Relaxed structures from a DFT study of the reaction SiH2Cl2(g) → SiHCl2* + H* (dissociative adsorption) at the two atoms of one dimer (bare Si and bare Si) on clean Si0.5Ge0.5(001)-2×1

They can include metastable forms and reference structures, such as a clean host or a free molecule. Learned potentials proposed many of the starting structures, and made any amorphous part.

A slab (Cl2Ge55H34Si58), relaxed in r2SCAN+rVV10 with the first 64 atoms held:
149
Lattice="15.6879 0 0 0 15.6879 0 0 0 27.5" pbc="T T F"
H 1.961 0.828 6.032
H 5.883 0.79 6
H 9.805 0.828 6.032
H 13.727 0.79 6
H 1.961 3.094 6.032
H 5.883 3.132 6
H 9.805 3.094 6.032
H 13.727 3.132 6
H 1.961 4.75 6.032
H 5.883 4.75 6.032
H 9.805 4.712 6
H 13.727 4.712 6
H 1.961 7.016 6.032
H 5.883 7.016 6.032
H 9.805 7.054 6
H 13.727 7.054 6
H 1.961 8.634 6
H 5.883 8.634 6
H 9.805 8.634 6
H 13.727 8.672 6.032
H 13.727 10.938 6.032
H 1.961 10.976 6
H 5.883 10.976 6
H 9.805 10.976 6
H 1.961 12.594 6.032
H 5.883 12.594 6.032
H 9.805 12.556 6
H 13.727 12.594 6.032
H 1.961 14.86 6.032
H 5.883 14.86 6.032
H 9.805 14.898 6
H 13.727 14.86 6.032
Si 1.961 1.961 7
Ge 5.883 1.961 7
Si 9.805 1.961 7
Ge 13.727 1.961 7
Si 1.961 5.883 7
Si 5.883 5.883 7
Ge 9.805 5.883 7
Ge 13.727 5.883 7
Ge 1.961 9.805 7
Ge 5.883 9.805 7
Ge 9.805 9.805 7
Si 13.727 9.805 7
Si 1.961 13.727 7
Si 5.883 13.727 7
Ge 9.805 13.727 7
Si 13.727 13.727 7
Si 0 1.961 8.387
Ge 3.922 1.961 8.387
Si 7.844 1.961 8.387
Ge 11.766 1.961 8.387
Ge 0 5.883 8.387
Si 3.922 5.883 8.387
Ge 7.844 5.883 8.387
Ge 11.766 5.883 8.387
Ge 0 9.805 8.387
Si 3.922 9.805 8.387
Si 7.844 9.805 8.387
Si 11.766 9.805 8.387
Ge 0 13.727 8.387
Ge 3.922 13.727 8.387
Si 7.844 13.727 8.387
Si 11.766 13.727 8.387
Si 7.821 0 9.731
Si 3.979 3.946 9.732
Si 7.858 11.763 9.716
Si 11.8 11.767 9.716
Ge 3.907 -0.001 9.817
Si 15.627 0.029 9.756
Ge 7.834 3.896 9.78
Si 11.848 3.922 9.765
Ge 15.65 3.892 9.788
Ge 3.903 7.846 9.764
Si 15.654 7.843 9.765
Ge 7.807 7.871 9.792
Ge 11.763 7.877 9.792
Ge 3.965 11.736 9.779
Si 15.686 11.767 9.761
Ge 11.781 15.655 9.805
Si 1.957 11.745 11.038
Si 9.828 11.772 10.992
Si 1.879 0.031 11.064
Ge 2.026 3.887 11.062
Ge 9.879 3.886 11.07
Si 1.899 7.88 11.057
Si 9.776 7.899 11.104
Si 9.75 15.665 11.069
Si 13.738 0 11.229
Si 13.721 3.897 11.234
Ge 13.742 7.867 11.245
Ge 5.961 11.753 11.233
Ge 13.746 11.777 11.201
Ge 5.902 15.681 11.244
Ge 5.87 3.924 11.255
Ge 5.844 7.856 11.279
Si 9.793 13.692 12.347
Si 1.96 1.932 12.426
Si 9.797 1.911 12.401
Ge 1.951 5.908 12.418
Ge 9.819 5.911 12.431
Si 1.947 9.825 12.368
Si 9.808 9.868 12.369
Ge 1.945 13.724 12.383
Si 13.708 1.952 12.597
Si 13.768 13.748 12.62
Ge 5.835 1.956 12.729
Ge 5.869 5.886 12.746
Ge 13.748 5.857 12.687
Si 13.762 9.829 12.653
Ge 5.911 13.711 12.724
Ge 5.886 9.815 12.754
Ge 0.038 1.891 13.927
Ge 11.687 2.096 13.932
Si 0.107 9.743 13.888
Si 3.745 9.899 13.93
Ge 11.692 9.901 13.913
Ge 11.695 13.576 13.87
Si 0.058 13.825 13.949
Si 8.014 13.801 13.944
Ge 7.965 1.818 13.979
Si 3.756 2.035 13.977
Si 0.095 6.01 13.984
Si 8.012 9.743 13.954
Si 3.812 13.572 13.959
Ge 3.808 5.768 14.099
Ge 11.703 5.754 14.07
Ge 7.959 6.041 14.054
Si 0.937 3.954 14.691
Si 10.785 7.845 14.687
Si 2.87 7.861 14.691
Si 0.951 11.792 14.651
Si 8.89 11.774 14.693
Ge 10.79 15.664 14.71
Ge 2.931 15.633 14.762
Ge 8.876 3.919 14.883
Si 0.629 7.905 15.334
Si 8.577 7.95 15.431
Si 8.505 15.612 15.43
Si 11.224 3.876 15.544
Ge 3.239 11.738 15.501
Ge 0.526 15.667 15.544
Ge 3.197 3.835 15.584
Ge 11.19 11.76 15.551
H 8.192 3.775 16.894
Cl 5.919 2.149 17.487
Cl 6.013 5.513 17.512
Si 7.041 3.799 17.861
H 7.525 3.773 19.25

A slab (Cl2Ge55H34Si58), relaxed in r2SCAN+rVV10 with the first 64 atoms held:
149
Lattice="15.6879 0 0 0 15.6879 0 0 0 27.5" pbc="T T F"
H 1.961 0.828 6.032
H 5.883 0.79 6
H 9.805 0.828 6.032
H 13.727 0.79 6
H 1.961 3.094 6.032
H 5.883 3.132 6
H 9.805 3.094 6.032
H 13.727 3.132 6
H 1.961 4.75 6.032
H 5.883 4.75 6.032
H 9.805 4.712 6
H 13.727 4.712 6
H 1.961 7.016 6.032
H 5.883 7.016 6.032
H 9.805 7.054 6
H 13.727 7.054 6
H 1.961 8.634 6
H 5.883 8.634 6
H 9.805 8.634 6
H 13.727 8.672 6.032
H 13.727 10.938 6.032
H 1.961 10.976 6
H 5.883 10.976 6
H 9.805 10.976 6
H 1.961 12.594 6.032
H 5.883 12.594 6.032
H 9.805 12.556 6
H 13.727 12.594 6.032
H 1.961 14.86 6.032
H 5.883 14.86 6.032
H 9.805 14.898 6
H 13.727 14.86 6.032
Si 1.961 1.961 7
Ge 5.883 1.961 7
Si 9.805 1.961 7
Ge 13.727 1.961 7
Si 1.961 5.883 7
Si 5.883 5.883 7
Ge 9.805 5.883 7
Ge 13.727 5.883 7
Ge 1.961 9.805 7
Ge 5.883 9.805 7
Ge 9.805 9.805 7
Si 13.727 9.805 7
Si 1.961 13.727 7
Si 5.883 13.727 7
Ge 9.805 13.727 7
Si 13.727 13.727 7
Si 0 1.961 8.387
Ge 3.922 1.961 8.387
Si 7.844 1.961 8.387
Ge 11.766 1.961 8.387
Ge 0 5.883 8.387
Si 3.922 5.883 8.387
Ge 7.844 5.883 8.387
Ge 11.766 5.883 8.387
Ge 0 9.805 8.387
Si 3.922 9.805 8.387
Si 7.844 9.805 8.387
Si 11.766 9.805 8.387
Ge 0 13.727 8.387
Ge 3.922 13.727 8.387
Si 7.844 13.727 8.387
Si 11.766 13.727 8.387
Si 7.821 0 9.731
Si 3.977 3.947 9.731
Si 7.858 11.763 9.716
Si 11.8 11.767 9.716
Ge 3.904 -0.002 9.816
Si 15.626 0.029 9.756
Ge 7.834 3.896 9.78
Si 11.849 3.922 9.765
Ge 15.649 3.891 9.788
Ge 3.902 7.845 9.764
Si 15.655 7.843 9.766
Ge 7.808 7.871 9.792
Ge 11.766 7.878 9.792
Ge 3.964 11.737 9.778
Si 15.686 11.767 9.761
Ge 11.781 15.655 9.805
Si 1.956 11.741 11.038
Si 9.828 11.774 10.993
Si 1.877 0.028 11.064
Ge 2.025 3.886 11.06
Ge 9.88 3.888 11.069
Si 1.9 7.874 11.06
Si 9.779 7.901 11.102
Si 9.75 15.666 11.069
Si 13.737 0.003 11.233
Si 13.721 3.898 11.236
Ge 13.743 7.866 11.248
Ge 5.96 11.752 11.232
Ge 13.746 11.778 11.202
Ge 5.9 15.679 11.241
Ge 5.868 3.926 11.252
Ge 5.843 7.855 11.279
Si 9.79 13.694 12.348
Si 1.957 1.931 12.422
Si 9.797 1.912 12.4
Ge 1.954 5.902 12.424
Ge 9.822 5.915 12.426
Si 1.946 9.821 12.369
Si 9.809 9.869 12.368
Ge 1.943 13.72 12.384
Si 13.707 1.956 12.603
Si 13.765 13.75 12.622
Ge 5.828 1.955 12.721
Ge 5.866 5.886 12.746
Ge 13.752 5.855 12.693
Si 13.764 9.83 12.653
Ge 5.908 13.71 12.722
Ge 5.881 9.815 12.752
Ge 0.043 1.902 13.929
Ge 11.682 2.098 13.939
Si 0.109 9.745 13.887
Si 8.009 9.75 13.947
Si 3.743 9.897 13.931
Ge 11.694 9.907 13.913
Ge 11.69 13.582 13.873
Si 8.008 13.803 13.944
Ge 7.96 1.813 13.965
Si 3.751 2.031 13.971
Si 0.1 6.013 13.996
Ge 7.963 6.042 14.038
Si 3.81 13.566 13.961
Si 0.055 13.828 13.952
Ge 3.81 5.76 14.108
Ge 11.702 5.753 14.07
Si 0.946 3.959 14.713
Si 10.79 7.85 14.682
Si 2.868 7.858 14.694
Si 0.95 11.796 14.652
Si 8.888 11.778 14.692
Ge 10.779 15.668 14.719
Ge 2.925 15.627 14.756
Ge 8.861 3.913 14.886
Si 0.63 7.91 15.343
Si 8.58 7.955 15.413
Si 8.488 15.616 15.43
Si 11.216 3.88 15.549
Ge 3.239 11.735 15.506
Ge 0.525 15.672 15.543
Ge 3.217 3.823 15.599
Ge 11.186 11.764 15.551
H 7.958 3.756 16.748
Cl 5.998 5.677 17.534
Si 7.759 4.731 17.887
H 8.868 5.693 17.952
Cl 7.67 3.621 19.582

A slab (Cl2Ge55H34Si58), relaxed in r2SCAN+rVV10 with the first 64 atoms held:
149
Lattice="15.6879 0 0 0 15.6879 0 0 0 27.5" pbc="T T F"
H 1.961 0.828 6.032
H 5.883 0.79 6
H 9.805 0.828 6.032
H 13.727 0.79 6
H 1.961 3.094 6.032
H 5.883 3.132 6
H 9.805 3.094 6.032
H 13.727 3.132 6
H 1.961 4.75 6.032
H 5.883 4.75 6.032
H 9.805 4.712 6
H 13.727 4.712 6
H 1.961 7.016 6.032
H 5.883 7.016 6.032
H 9.805 7.054 6
H 13.727 7.054 6
H 1.961 8.634 6
H 5.883 8.634 6
H 9.805 8.634 6
H 13.727 8.672 6.032
H 13.727 10.938 6.032
H 1.961 10.976 6
H 5.883 10.976 6
H 9.805 10.976 6
H 1.961 12.594 6.032
H 5.883 12.594 6.032
H 9.805 12.556 6
H 13.727 12.594 6.032
H 1.961 14.86 6.032
H 5.883 14.86 6.032
H 9.805 14.898 6
H 13.727 14.86 6.032
Si 1.961 1.961 7
Ge 5.883 1.961 7
Si 9.805 1.961 7
Ge 13.727 1.961 7
Si 1.961 5.883 7
Si 5.883 5.883 7
Ge 9.805 5.883 7
Ge 13.727 5.883 7
Ge 1.961 9.805 7
Ge 5.883 9.805 7
Ge 9.805 9.805 7
Si 13.727 9.805 7
Si 1.961 13.727 7
Si 5.883 13.727 7
Ge 9.805 13.727 7
Si 13.727 13.727 7
Si 0 1.961 8.387
Ge 3.922 1.961 8.387
Si 7.844 1.961 8.387
Ge 11.766 1.961 8.387
Ge 0 5.883 8.387
Si 3.922 5.883 8.387
Ge 7.844 5.883 8.387
Ge 11.766 5.883 8.387
Ge 0 9.805 8.387
Si 3.922 9.805 8.387
Si 7.844 9.805 8.387
Si 11.766 9.805 8.387
Ge 0 13.727 8.387
Ge 3.922 13.727 8.387
Si 7.844 13.727 8.387
Si 11.766 13.727 8.387
Si 7.822 0 9.731
Si 3.978 3.946 9.73
Si 7.858 11.763 9.716
Si 11.798 11.766 9.717
Ge 3.906 -0.001 9.817
Si 15.626 0.029 9.757
Ge 7.835 3.897 9.78
Si 11.851 3.921 9.765
Ge 15.648 3.891 9.788
Ge 3.902 7.846 9.763
Si 15.654 7.843 9.766
Ge 7.808 7.871 9.79
Ge 11.769 7.879 9.79
Ge 3.963 11.736 9.778
Si 15.684 11.767 9.762
Ge 11.78 15.656 9.807
Si 1.955 11.743 11.037
Si 9.826 11.775 10.996
Si 1.878 0.03 11.064
Ge 2.026 3.887 11.059
Ge 9.882 3.888 11.07
Si 1.899 7.877 11.058
Si 9.782 7.904 11.096
Si 9.748 15.669 11.071
Si 13.738 0.001 11.234
Si 13.721 3.895 11.238
Ge 5.959 11.753 11.23
Ge 13.743 11.776 11.204
Ge 5.902 15.68 11.242
Ge 5.869 3.923 11.25
Ge 5.843 7.856 11.274
Ge 13.744 7.863 11.25
Si 1.96 1.933 12.423
Si 9.792 1.915 12.406
Ge 1.952 5.904 12.419
Ge 9.824 5.921 12.418
Si 1.944 9.824 12.368
Si 9.802 9.867 12.369
Ge 1.943 13.722 12.383
Si 9.788 13.695 12.35
Si 13.709 1.953 12.606
Si 13.763 13.748 12.624
Ge 5.836 1.954 12.724
Ge 5.868 5.886 12.736
Ge 13.751 5.851 12.697
Ge 5.879 9.815 12.748
Si 13.759 9.826 12.655
Ge 5.909 13.711 12.721
Ge 0.047 1.897 13.934
Ge 11.681 2.09 13.937
Si 0.106 9.742 13.889
Si 8.001 9.743 13.949
Si 3.742 9.9 13.929
Ge 11.686 9.893 13.914
Ge 11.688 13.578 13.876
Si 8.007 13.804 13.946
Ge 7.962 1.819 13.982
Si 3.758 2.033 13.969
Si 0.104 6.002 13.994
Ge 7.966 6.032 14.02
Si 3.811 13.569 13.958
Si 0.056 13.823 13.951
Ge 11.698 5.743 14.076
Ge 3.813 5.765 14.095
Si 0.958 3.952 14.72
Si 10.778 7.837 14.687
Si 2.872 7.86 14.691
Si 0.951 11.791 14.65
Si 8.88 11.773 14.69
Ge 10.775 15.662 14.722
Ge 2.929 15.63 14.756
Ge 8.852 3.919 14.908
Si 0.634 7.904 15.333
Si 8.557 7.939 15.416
Si 8.486 15.613 15.44
Ge 3.24 11.737 15.503
Ge 11.178 11.755 15.548
Ge 0.528 15.666 15.543
Ge 3.236 3.83 15.595
Si 11.216 3.865 15.551
Cl 7.638 4.063 17.436
H 9.903 5.843 17.516
Si 8.846 5.426 18.449
H 7.958 6.503 18.91
Cl 9.671 4.477 20.045
